Relaxed structures from a DFT study of a Si dangling bond (backed by two Si and one O) near the interface of HfO2/SiO2 on Si(001)

They can include metastable forms and reference structures, such as a clean host or a free molecule. Learned potentials proposed many of the starting structures, and made any amorphous part.

A reaction's end (H5Hf33O130Si122, charge +1), relaxed in r2SCAN:
290
Lattice="10.8885 0 0 0 10.8885 0 1.0762 -0.3654 37.9438" pbc="T T T"
O 2.863 2.743 0.139
O 8.319 8.126 0.183
Si 9.456 9.289 0.234
Si 4.051 3.862 0.261
Si 1.592 1.754 0.4
Si 1.942 7 0.376
Si 4.14 9.431 0.375
Si 7.52 1.811 0.535
Si 7.213 6.97 0.471
Si 9.192 3.589 0.573
Si 0.242 8.183 1.529
Si 2.815 0.049 1.578
Si 5.687 2.789 1.629
Si 8.488 0.037 1.691
Si 3.066 5.481 1.707
Si 5.623 8.181 1.706
Si 0.104 2.779 1.838
Si 8.319 5.388 1.775
Si 4.286 1.375 2.942
Si 1.563 4.176 3.047
Si 9.794 6.794 2.978
Si 1.546 9.535 2.992
Si 7.025 9.589 3.009
Si 6.937 4.109 3.14
Si 4.348 6.822 3.131
Si 9.789 1.305 3.176
Si 2.936 2.743 4.342
Si 8.401 8.175 4.335
Si 5.633 0.033 4.366
Si 8.356 2.713 4.426
Si 0.223 5.5 4.429
Si 2.919 8.199 4.389
Si 0.261 -0.04 4.476
Si 5.659 5.471 4.519
Si 1.615 1.383 5.769
Si 6.987 1.37 5.767
Si 4.256 4.084 5.779
Si 9.74 4.098 5.762
Si 7.068 6.846 5.788
Si 1.572 6.851 5.778
Si 9.735 9.504 5.771
Si 4.295 9.555 5.757
Si 2.957 0.03 7.148
Si 8.367 0.003 7.099
Si 0.221 2.735 7.118
Si 5.641 2.736 7.123
Si 2.917 5.473 7.122
Si 0.204 8.169 7.15
Si 5.671 8.197 7.127
Si 8.4 5.458 7.15
Si 4.32 1.388 8.515
Si 9.723 1.367 8.464
Si 1.568 4.12 8.483
Si 7.004 4.09 8.486
Si 4.301 6.813 8.481
Si 9.748 6.815 8.529
Si 1.572 9.538 8.486
Si 7.035 9.553 8.495
Si 11.061 -0.014 9.823
Si 8.352 2.714 9.842
Si 2.96 2.791 9.831
Si 2.954 8.186 9.845
Si 5.699 0.032 9.86
Si 11.103 5.449 9.877
Si 5.654 5.452 9.855
Si 8.372 8.183 9.873
Si 1.567 1.387 11.069
Si 9.687 4.09 11.19
Si 1.59 6.827 11.211
Si 6.994 6.822 11.22
Si 4.357 9.541 11.191
Si 7.032 1.365 11.281
Si 4.322 4.112 11.269
Si 9.711 9.543 11.264
Si 2.971 0.091 12.399
Si 11.064 2.662 12.43
Si 2.968 5.521 12.602
Si 8.344 5.467 12.576
Si 5.683 8.188 12.63
Si 11.114 8.179 12.577
Si 8.333 -0.033 12.694
Si 5.682 2.734 12.656
Si 1.532 4.047 13.709
Si 1.673 9.613 13.746
Si 4.283 1.317 13.931
Si 9.789 1.33 13.927
Si 9.738 6.822 13.935
Si 7.017 4.125 14.031
Si 4.256 6.925 14.048
Si 7.004 9.489 14.156
Si 2.626 2.524 15.067
Si 10.943 5.188 15.076
Si 0.561 0.188 15.166
Si 8.732 2.972 15.192
Si 3.28 8.778 15.226
Si 5.097 10.406 15.244
Si 5.85 5.77 15.314
Si 8.244 7.853 15.465
O 1.571 1.396 15.61
O 9.848 4.088 15.68
O 7.061 6.771 15.762
H 0.848 5.815 16.156
O 3.052 3.345 16.402
O 8.18 2.191 16.518
H 5.374 -0.045 16.643
O 11.198 10.25 16.563
O 5.109 5.419 16.722
O 2.487 8.653 16.688
O 8.908 8.107 16.954
Si 1.281 9.365 17.539
O 6.47 3.557 17.885
Si 7.855 2.725 18.012
Si 2.586 3.393 17.953
O 10.026 5.922 17.984
O 1.062 3.987 18.075
Si 5.309 4.655 18.124
Si 9.784 7.512 18.197
O 11.221 8.253 18.23
O 9.218 3.482 18.506
O 2.677 1.906 18.557
O 3.822 4.22 18.637
Si 10.496 4.505 18.644
O 1.963 10.268 18.695
O 7.443 1.515 18.976
O 5.945 5.577 19.297
Si 2.067 0.773 19.517
O 9.003 7.745 19.632
O 0.567 1.295 19.887
O 6.667 10.082 19.986
O 10.721 4.759 20.216
Si 7.533 0.556 20.258
O 9.129 0.267 20.44
Si 6.382 5.193 20.81
O 2.934 0.599 20.867
Si 10.392 1.044 21.052
O 7.828 4.542 21.089
Si 9.196 7.998 21.226
Hf 5.997 8.807 21.31
O 5.282 4.159 21.443
O 6.374 6.666 21.516
O 10.362 8.964 21.591
O 7.079 1.22 21.653
O 3.253 5.766 21.67
Hf 9.718 4.476 21.823
O 10.03 2.427 21.9
O 4.147 8.241 21.901
O 9.324 6.59 22.086
O 7.853 8.574 22.055
O 2.844 3.154 22.172
Si 3.887 4.372 22.197
O 1.548 7.705 22.156
O 11.051 0.292 22.333
Si 3.011 7.192 22.377
O 5.395 10.283 22.579
Hf 3.142 1.044 22.778
O 11.288 4.821 23.149
Hf 0.692 9.244 23.123
Hf 7.577 6.639 23.331
O 2.585 9.969 23.291
Hf 6.576 0.856 23.535
O 4.896 1.96 23.586
O 1.591 1.822 23.741
O 6.466 5.012 23.834
Hf 10.434 1.551 23.949
O 3.839 4.604 23.857
O 8.406 1.989 24.014
O 8.856 4.87 23.955
O 5.877 7.617 24.05
O 3.34 7.211 24.054
Hf 4.438 9.198 24.125
Hf 1.843 3.837 24.173
Hf 10.425 6.041 24.729
O 11.456 7.84 24.664
O 10.635 10.616 24.737
O 8.72 7.456 24.792
O 6.22 10.151 24.896
Hf 7.503 3.613 25.017
Hf 5.036 5.93 24.991
O 3.716 0.339 25.074
O 10.995 3.077 25.262
O 1.372 5.488 25.469
O 6.576 1.677 25.551
Hf 4.536 2.206 25.716
O 2.711 3.02 25.907
O 5.584 4.017 25.95
Hf 2.149 7.325 26.005
O 3.712 8.776 26.032
O 6.688 6.285 26.342
O 3.752 6.029 26.515
O 8.605 9.771 26.528
O 9.783 6.001 26.61
Hf 6.826 -0.237 26.752
Hf 8.295 7.588 26.784
Hf 10.524 10.428 26.785
O 1.458 0.782 26.87
O 7.989 3.764 26.916
O 1.281 9.129 26.875
Hf 3.026 10.48 26.907
O 9.924 1.457 27.044
Hf 0.934 2.723 27.149
O 4.684 0.908 27.366
O 6.489 8.835 27.577
Hf 6.502 4.924 27.9
O 9.972 7.946 28.026
O 1.925 6.901 28.068
O 7.256 1.133 28.203
O 10.386 3.916 28.207
O 2.23 3.803 28.328
Hf 8.868 2.501 28.376
O 4.89 3.686 28.487
Hf 3.371 5.484 28.488
O 8.023 6.169 28.557
Hf 9.956 5.861 28.745
O 5.207 6.41 28.86
O 2.795 9.693 28.873
O 10.622 10.334 28.883
Hf 0.837 8.515 28.972
Hf 5.584 1.881 29.202
O 0.926 1.871 29.369
O 7.29 3.471 29.409
Hf 5.745 8.347 29.394
O 5.382 10.481 29.689
O 3.714 1.503 29.913
O 11.066 6.95 30.125
Hf 2.356 2.98 30.194
O 9.275 1.887 30.277
O 2.883 5.157 30.39
O 7.359 8.203 30.375
Hf 3.575 10.364 30.539
Hf 10.893 0.496 30.583
O 9.535 4.67 30.745
O 0.958 9.362 30.888
O 4.41 8.475 30.962
O 5.851 2.492 31.242
Hf 7.925 3.249 31.386
O 1.945 0.84 31.625
O 1.059 3.693 31.661
Si 7.699 8.415 31.937
Si 10.578 4.51 31.957
O 3.51 3.4 32.06
O 7.06 4.935 32.069
Hf 11.15 7.879 32.123
O 9.163 7.859 32.202
O 9.873 0.081 32.273
O 7.446 9.962 32.311
Hf 2.512 5.193 32.44
O 2.397 7.238 32.361
Si 4.829 2.603 32.508
O 7.815 1.719 32.636
O 11.242 5.825 32.615
O 6.5 7.599 32.776
O 3.215 9.838 32.774
Si 8.402 0.252 32.914
O 4.247 1.133 32.908
Si 2.74 0.48 33.016
O 4.719 5.962 32.97
Hf 4.075 7.969 32.972
O 9.761 3.606 33.069
Si 6.373 5.942 33.091
O 5.437 3.327 33.841
O 11.187 8.738 33.92
O 1.908 0.789 34.329
O 2.441 5.19 34.419
O 8.252 0.07 34.541
O 7.18 5.833 34.507
Si 9.976 3.449 34.722
O 3.503 7.597 35.007
O 11.502 2.904 35.073
O 9.247 7.475 35.236
O 8.783 2.522 35.26
O 3.478 2.554 35.334
O 9.638 4.924 35.285
Si 10.741 8.153 35.34
Si 1.945 1.976 35.439
Si 5.106 2.808 35.362
Si 2.413 6.42 35.439
Si 7.804 1.251 35.545
O 6.189 1.58 35.523
Si 8.481 6.064 35.461
O 11.816 6.995 35.711
O 5.432 3.824 36.604
H 4.008 7.892 36.58
O 10.803 9.233 36.586
O 1.852 1.286 36.906
O 2.799 5.842 36.925
O 8.146 0.779 37.046
O 7.853 6.004 36.961
H 5.847 9.609 37.089
H 10.766 3.658 37.197
O 4.098 7.895 37.603

A reaction's end (H5Hf33O130Si122, charge +1), relaxed in r2SCAN:
290
Lattice="10.8885 0 0 0 10.8885 0 1.0762 -0.3654 37.9438" pbc="T T T"
O 3.02 8.253 0.046
O 2.857 2.726 0.141
O 8.298 8.13 0.2
Si 9.458 9.275 0.236
Si 4.043 3.851 0.261
Si 1.548 1.794 0.378
Si 1.962 6.997 0.372
Si 7.512 1.796 0.538
Si 7.224 6.948 0.456
Si 9.178 3.586 0.579
Si 3.945 9.267 0.873
Si 0.223 8.136 1.524
Si 5.684 2.785 1.633
Si 8.496 0.027 1.693
Si 2.769 0.163 1.659
Si 3.028 5.44 1.71
Si 8.315 5.383 1.788
Si 5.711 8.142 1.818
Si 0.087 2.787 1.854
Si 4.303 1.404 2.999
Si 9.785 6.79 3.001
Si 1.528 9.487 3
Si 1.567 4.152 3.079
Si 7.071 9.598 3.071
Si 9.795 1.289 3.184
Si 6.939 4.094 3.15
Si 4.324 6.761 3.156
Si 5.641 0.028 4.4
Si 2.937 2.744 4.393
Si 8.363 2.7 4.438
Si 0.22 5.487 4.444
Si 2.923 8.175 4.409
Si 8.421 8.165 4.382
Si 5.668 5.447 4.546
Si 0.273 10.842 4.495
Si 1.621 1.37 5.799
Si 6.996 1.368 5.792
Si 4.259 4.08 5.819
Si 9.74 4.087 5.779
Si 1.568 6.837 5.798
Si 7.067 6.836 5.813
Si 4.295 9.542 5.775
Si 9.755 9.494 5.803
Si 8.377 -0.002 7.12
Si 0.221 2.726 7.139
Si 2.919 5.471 7.15
Si 5.67 8.187 7.148
Si 2.96 0.015 7.172
Si 5.648 2.729 7.152
Si 8.402 5.446 7.17
Si 0.215 8.158 7.179
Si 4.324 1.377 8.535
Si 9.727 1.36 8.488
Si 1.57 4.111 8.502
Si 7.009 4.083 8.51
Si 4.303 6.808 8.507
Si 9.751 6.804 8.548
Si 1.58 9.526 8.514
Si 7.041 9.544 8.511
Si 11.066 -0.023 9.843
Si 2.965 2.782 9.849
Si 5.706 0.023 9.877
Si 8.356 2.706 9.863
Si 5.658 5.444 9.876
Si 11.106 5.439 9.896
Si 2.96 8.179 9.871
Si 8.376 8.174 9.89
Si 1.572 1.378 11.087
Si 9.691 4.082 11.209
Si 1.592 6.818 11.23
Si 6.998 6.815 11.239
Si 4.364 9.535 11.209
Si 7.036 1.357 11.3
Si 4.326 4.102 11.287
Si 9.714 9.534 11.28
Si 2.978 0.085 12.416
Si 11.068 2.653 12.444
Si 2.972 5.513 12.617
Si 8.348 5.459 12.592
Si 5.688 8.182 12.645
Si 11.118 8.171 12.593
Si 8.336 -0.041 12.71
Si 5.686 2.726 12.673
Si 1.535 4.04 13.721
Si 1.678 9.606 13.758
Si 4.288 1.31 13.949
Si 9.793 1.322 13.939
Si 9.741 6.814 13.948
Si 7.019 4.119 14.046
Si 4.259 6.92 14.058
Si 7.008 9.482 14.171
Si 2.629 2.518 15.08
Si 10.948 5.181 15.09
Si 0.564 0.18 15.178
Si 8.736 2.963 15.204
Si 3.283 8.771 15.239
Si 5.851 5.765 15.325
Si 5.1 10.399 15.261
Si 8.247 7.846 15.476
O 1.573 1.388 15.617
O 9.854 4.08 15.684
O 7.065 6.763 15.77
H 0.857 5.809 16.166
O 3.054 3.345 16.409
O 8.184 2.18 16.524
O 11.201 10.239 16.571
H 5.379 -0.054 16.659
O 5.098 5.422 16.726
O 2.489 8.644 16.697
O 8.915 8.106 16.956
Si 1.285 9.357 17.552
O 6.475 3.566 17.863
Si 7.853 2.726 18.016
Si 2.587 3.388 17.962
O 10.026 5.915 17.976
O 1.063 3.982 18.077
Si 5.309 4.655 18.127
Si 9.785 7.504 18.202
O 11.225 8.242 18.236
O 9.219 3.478 18.504
O 2.68 1.898 18.554
O 3.825 4.214 18.641
Si 10.496 4.502 18.648
O 1.967 10.263 18.7
O 7.423 1.523 18.976
O 5.948 5.578 19.292
Si 2.071 0.77 19.524
O 8.998 7.739 19.627
O 0.57 1.296 19.882
O 6.666 10.081 19.976
O 10.721 4.766 20.215
Si 7.53 0.555 20.253
O 9.13 0.275 20.415
Si 6.384 5.197 20.809
O 2.937 0.597 20.869
Si 10.389 1.048 21.044
O 7.828 4.542 21.079
Si 9.194 8.002 21.222
Hf 5.995 8.813 21.309
O 5.281 4.163 21.436
O 6.378 6.672 21.507
O 7.085 1.215 21.649
O 10.364 8.967 21.57
O 3.251 5.768 21.658
Hf 9.715 4.479 21.825
O 10.028 2.432 21.889
O 4.144 8.243 21.881
O 7.854 8.583 22.049
O 9.321 6.594 22.079
O 1.545 7.707 22.142
O 2.844 3.155 22.164
Si 3.885 4.375 22.189
O 11.04 0.294 22.325
Si 3.009 7.195 22.364
O 5.388 10.291 22.57
Hf 3.144 1.047 22.784
O 11.288 4.828 23.14
Hf 0.688 9.245 23.112
Hf 7.577 6.649 23.328
O 2.578 9.968 23.281
Hf 6.574 0.861 23.533
O 4.899 1.972 23.577
O 1.585 1.825 23.73
O 3.836 4.61 23.848
O 6.465 5.021 23.817
Hf 10.429 1.554 23.944
O 8.855 4.877 23.945
O 8.403 1.998 24.002
O 3.34 7.216 24.04
O 5.874 7.627 24.035
Hf 4.432 9.203 24.115
Hf 1.84 3.84 24.166
O 11.456 7.841 24.65
Hf 10.425 6.045 24.726
O 10.627 10.616 24.722
O 8.723 7.465 24.783
O 6.213 10.158 24.886
O 3.71 0.351 25.048
Hf 7.499 3.62 25.006
Hf 5.033 5.936 24.978
O 10.991 3.086 25.25
O 6.575 1.683 25.542
O 1.373 5.492 25.462
Hf 4.535 2.217 25.709
O 2.709 3.024 25.895
O 5.582 4.025 25.93
Hf 2.149 7.33 25.997
O 3.707 8.785 26.018
O 6.691 6.287 26.322
O 3.754 6.037 26.504
O 8.597 9.778 26.515
O 9.781 6.005 26.602
Hf 6.816 -0.233 26.746
O 1.447 0.789 26.844
Hf 8.291 7.597 26.775
Hf 10.516 10.435 26.772
O 7.986 3.769 26.903
O 1.272 9.133 26.856
Hf 3.015 10.489 26.887
O 9.914 1.466 27.023
Hf 0.93 2.729 27.144
O 4.677 0.911 27.346
O 6.484 8.83 27.549
Hf 6.499 4.93 27.886
O 9.966 7.952 28.015
O 1.93 6.912 28.059
O 7.255 1.142 28.186
O 10.379 3.924 28.198
O 2.228 3.806 28.316
Hf 8.865 2.507 28.361
O 4.891 3.686 28.457
Hf 3.37 5.485 28.481
O 8.017 6.178 28.547
Hf 9.95 5.868 28.738
O 5.213 6.408 28.848
O 2.772 9.716 28.848
O 10.611 10.344 28.86
Hf 0.829 8.524 28.958
Hf 5.583 1.887 29.188
O 0.912 1.881 29.34
O 7.285 3.475 29.398
Hf 5.761 8.347 29.378
O 5.391 10.496 29.649
O 3.714 1.516 29.896
O 11.066 6.953 30.111
Hf 2.344 2.982 30.191
O 9.263 1.887 30.265
O 7.393 8.242 30.34
O 2.893 5.134 30.375
Hf 3.583 10.372 30.503
Hf 10.884 0.504 30.563
O 9.525 4.674 30.74
O 4.414 8.494 30.906
O 0.931 9.382 30.867
O 5.847 2.489 31.234
Hf 7.92 3.243 31.375
O 1.919 0.892 31.596
O 1.051 3.707 31.65
Si 7.719 8.416 31.91
Si 10.572 4.522 31.951
O 3.502 3.401 32.061
O 7.057 4.917 32.073
Hf 11.174 7.884 32.111
O 9.18 7.865 32.188
O 9.877 0.092 32.269
O 2.396 7.236 32.264
O 7.45 9.955 32.319
Hf 2.513 5.21 32.437
Si 4.82 2.601 32.497
O 7.81 1.718 32.637
O 11.23 5.833 32.617
O 6.517 7.583 32.715
O 3.16 9.851 32.676
Si 8.407 0.253 32.909
O 4.235 1.128 32.892
O 4.716 5.969 32.949
Si 2.718 0.49 32.972
Hf 4.066 7.99 32.954
O 9.757 3.608 33.062
Si 6.366 5.946 33.068
O 5.431 3.315 33.838
O 11.199 8.715 33.927
H 5.651 9.624 34.204
O 1.905 0.791 34.305
O 2.422 5.203 34.415
O 8.255 0.069 34.54
O 7.169 5.849 34.495
Si 9.969 3.452 34.711
H 5.156 9.381 34.715
O 3.394 7.636 34.825
O 11.494 2.905 35.069
O 9.245 7.475 35.249
O 3.475 2.545 35.34
O 8.784 2.52 35.266
O 9.622 4.92 35.285
Si 10.749 8.135 35.346
Si 1.938 1.976 35.412
Si 5.103 2.799 35.355
Si 8.469 6.066 35.446
Si 2.426 6.463 35.415
Si 7.805 1.25 35.54
O 6.188 1.571 35.524
O 11.81 6.98 35.756
O 5.431 3.804 36.609
O 10.795 9.225 36.594
O 1.83 1.29 36.89
O 2.889 5.903 36.886
O 8.139 0.775 37.048
O 7.844 5.997 36.958
H 10.768 3.652 37.209

A reaction's end (H5Hf33O130Si122, charge +1), relaxed in HSE06:
290
Lattice="10.8885 0 0 0 10.8885 0 1.0762 -0.3654 37.9438" pbc="T T T"
O 2.873 2.715 0.149
O 8.326 8.101 0.224
Si 4.025 3.862 0.289
Si 9.471 9.246 0.273
Si 1.617 1.714 0.426
Si 2.016 7.048 0.362
Si 4.116 9.376 0.431
Si 7.201 6.962 0.504
Si 9.23 3.593 0.636
Si 7.575 1.829 0.672
Si 0.262 8.139 1.54
Si 2.839 0.037 1.621
Si 5.66 2.768 1.635
Si 3.027 5.463 1.72
Si 8.501 -0.012 1.752
Si 8.315 5.384 1.805
Si 5.639 8.181 1.753
Si 0.135 2.746 1.869
Si 4.281 1.358 2.978
Si 9.799 6.79 2.996
Si 1.54 9.521 3.002
Si 6.942 4.077 3.147
Si 1.577 4.155 3.079
Si 4.35 6.788 3.131
Si 7.03 9.553 3.065
Si 9.807 1.287 3.208
Si 5.637 0.018 4.392
Si 2.945 2.731 4.374
Si 8.361 2.692 4.441
Si 0.224 5.484 4.44
Si 2.921 8.176 4.385
Si 8.417 8.153 4.371
Si 5.653 5.442 4.524
Si 0.272 10.818 4.501
Si 1.62 1.363 5.784
Si 6.99 1.352 5.783
Si 4.262 4.068 5.802
Si 9.743 4.084 5.77
Si 1.577 6.837 5.781
Si 7.067 6.817 5.794
Si 4.29 9.53 5.762
Si 9.743 9.486 5.798
Si 8.371 -0.013 7.11
Si 0.224 2.719 7.122
Si 5.646 2.719 7.136
Si 2.919 5.462 7.128
Si 5.67 8.175 7.126
Si 2.96 0.008 7.156
Si 8.402 5.438 7.157
Si 0.215 8.148 7.161
Si 4.323 1.369 8.518
Si 9.726 1.353 8.467
Si 1.57 4.106 8.482
Si 7.008 4.073 8.491
Si 4.302 6.8 8.483
Si 9.752 6.797 8.53
Si 1.578 9.52 8.492
Si 7.035 9.534 8.493
Si 11.064 -0.03 9.818
Si 8.356 2.698 9.841
Si 2.962 2.776 9.825
Si 5.656 5.437 9.85
Si 2.96 8.173 9.846
Si 5.702 0.013 9.857
Si 11.107 5.433 9.874
Si 8.374 8.167 9.866
Si 1.569 1.372 11.059
Si 9.69 4.077 11.183
Si 1.593 6.813 11.204
Si 6.994 6.809 11.209
Si 4.362 9.527 11.187
Si 7.034 1.349 11.274
Si 4.323 4.098 11.26
Si 9.712 9.529 11.253
Si 2.976 0.08 12.386
Si 11.066 2.646 12.415
Si 5.683 2.721 12.641
Si 2.974 5.511 12.589
Si 8.346 5.456 12.558
Si 5.687 8.174 12.618
Si 11.116 8.166 12.561
Si 8.335 -0.049 12.681
Si 1.534 4.036 13.685
Si 1.676 9.6 13.725
Si 4.285 1.306 13.915
Si 9.789 1.317 13.909
Si 9.736 6.811 13.914
Si 7.018 4.117 14.006
Si 4.261 6.914 14.034
Si 7.008 9.472 14.137
Si 2.626 2.515 15.045
Si 10.939 5.174 15.046
Si 0.565 0.179 15.139
Si 8.728 2.962 15.165
Si 3.286 8.771 15.201
Si 5.101 10.392 15.216
Si 5.859 5.761 15.296
Si 8.247 7.842 15.448
O 1.57 1.387 15.572
O 9.844 4.077 15.639
O 7.068 6.76 15.739
H 0.836 5.794 16.133
O 3.038 3.335 16.382
O 8.173 2.194 16.493
O 11.211 10.247 16.539
H 5.38 -0.068 16.616
O 5.125 5.403 16.702
O 2.501 8.658 16.667
O 8.913 8.099 16.934
Si 1.294 9.367 17.514
Si 2.579 3.393 17.932
O 6.469 3.544 17.879
Si 7.859 2.724 17.988
O 10.039 5.929 17.974
O 1.063 3.997 18.064
Si 5.311 4.644 18.106
Si 9.795 7.517 18.177
O 11.231 8.255 18.2
O 2.657 1.91 18.541
O 9.216 3.493 18.47
O 3.821 4.213 18.607
Si 10.495 4.509 18.627
O 1.968 10.27 18.673
O 7.465 1.512 18.954
O 5.937 5.564 19.283
Si 2.057 0.773 19.498
O 9.026 7.759 19.615
O 11.441 1.276 19.871
O 6.658 10.091 19.965
Si 7.527 0.56 20.241
O 10.701 4.746 20.2
O 9.118 0.266 20.445
O 2.921 0.614 20.847
Si 6.364 5.195 20.801
Si 10.385 1.042 21.041
O 7.806 4.55 21.096
Si 9.191 7.997 21.212
Hf 5.987 8.81 21.282
O 5.261 4.172 21.438
O 6.351 6.668 21.499
O 7.062 1.226 21.629
O 10.342 8.962 21.617
O 3.238 5.783 21.673
Hf 9.702 4.479 21.811
O 10.025 2.426 21.886
O 4.145 8.252 21.9
O 7.837 8.561 22.022
O 9.309 6.587 22.065
O 2.83 3.175 22.171
Si 3.872 4.39 22.195
O 1.549 7.729 22.15
O 11.047 0.299 22.323
Si 3.006 7.21 22.375
O 5.416 10.269 22.57
Hf 3.115 1.062 22.757
O 11.261 4.823 23.146
Hf 0.691 9.259 23.122
Hf 7.56 6.643 23.312
O 2.588 9.987 23.279
Hf 6.565 0.868 23.513
O 4.871 1.949 23.564
O 1.573 1.844 23.723
O 6.454 5.022 23.836
Hf 10.425 1.569 23.931
O 3.828 4.616 23.852
O 8.839 4.883 23.944
O 8.393 2.006 24.001
O 3.333 7.227 24.049
O 5.868 7.618 24.05
Hf 4.436 9.209 24.116
Hf 1.828 3.853 24.172
Hf 10.409 6.056 24.715
O 11.447 7.853 24.658
O 10.628 10.642 24.728
O 8.706 7.456 24.775
O 6.205 10.175 24.89
Hf 7.49 3.627 25.018
Hf 5.026 5.936 24.994
O 3.698 0.353 25.077
O 10.987 3.082 25.257
O 6.557 1.698 25.521
O 1.355 5.506 25.453
Hf 4.519 2.211 25.695
O 2.696 3.032 25.895
O 5.572 4.028 25.948
Hf 2.14 7.337 26.003
O 3.694 8.793 26.02
O 6.679 6.292 26.34
O 3.736 6.044 26.515
O 8.6 9.787 26.512
O 9.767 6.015 26.597
Hf 6.821 -0.221 26.741
Hf 8.285 7.6 26.768
Hf 10.519 10.451 26.775
O 1.445 0.795 26.869
O 7.968 3.768 26.922
O 1.269 9.143 26.87
Hf 3.012 10.492 26.902
O 9.918 1.476 27.054
Hf 0.922 2.733 27.148
O 4.673 0.934 27.354
O 6.494 8.851 27.562
Hf 6.492 4.938 27.899
O 9.964 7.951 28.01
O 1.915 6.913 28.066
O 7.244 1.158 28.182
O 10.37 3.932 28.21
O 2.224 3.802 28.328
Hf 8.857 2.517 28.381
O 4.89 3.708 28.494
Hf 3.361 5.488 28.492
O 8.015 6.185 28.551
Hf 9.946 5.883 28.724
O 5.197 6.424 28.852
O 2.764 9.725 28.871
O 10.612 10.344 28.865
Hf 0.821 8.529 28.965
Hf 5.575 1.893 29.193
O 0.905 1.892 29.378
O 7.279 3.476 29.423
Hf 5.753 8.359 29.384
O 5.381 10.504 29.652
O 3.715 1.527 29.919
O 11.038 6.963 30.115
Hf 2.346 2.993 30.207
O 9.235 1.87 30.283
O 2.874 5.127 30.386
O 7.362 8.242 30.378
Hf 3.585 10.38 30.521
Hf 10.884 0.501 30.566
O 9.522 4.635 30.789
O 4.41 8.505 30.911
O 0.907 9.377 30.878
O 5.858 2.474 31.265
Hf 7.911 3.248 31.394
O 1.93 0.864 31.618
O 1.065 3.702 31.686
Si 7.702 8.423 31.939
Si 10.58 4.505 31.986
O 3.521 3.414 32.079
O 7.057 4.921 32.107
Hf 11.152 7.88 32.122
O 9.163 7.875 32.202
O 9.884 0.098 32.276
O 2.392 7.232 32.262
O 7.452 9.97 32.337
Si 4.824 2.598 32.52
Hf 2.511 5.208 32.461
O 11.23 5.834 32.614
O 7.829 1.735 32.709
O 3.198 9.854 32.712
O 6.508 7.6 32.766
Si 8.421 0.257 32.902
O 4.233 1.134 32.914
Si 2.725 0.485 33
O 4.727 5.967 32.979
Hf 4.049 7.974 32.957
O 9.804 3.606 33.13
Si 6.375 5.954 33.106
O 5.448 3.281 33.871
O 11.164 8.731 33.935
O 1.911 0.797 34.327
O 2.383 5.262 34.428
O 7.192 5.845 34.519
O 8.299 0.073 34.551
Si 10.028 3.481 34.768
O 3.406 7.659 34.825
O 11.529 2.9 35.135
O 8.833 2.541 35.327
O 9.645 4.936 35.335
O 9.242 7.479 35.262
O 3.496 2.527 35.364
Si 5.107 2.815 35.398
Si 2.427 6.509 35.447
Si 10.727 8.173 35.365
Si 7.825 1.306 35.453
Si 1.965 1.949 35.469
Si 8.476 6.073 35.491
O 6.248 1.61 35.61
O 11.831 7.081 35.804
O 5.428 3.821 36.635
O 10.678 9.285 36.61
H 8.898 -0.086 36.849
O 1.876 1.245 36.925
O 2.862 5.909 36.899
O 8.309 0.678 36.998
O 7.85 6.007 36.987
H 10.739 3.59 37.22
H 5.851 9.591 37.17
O 4.115 7.884 37.889
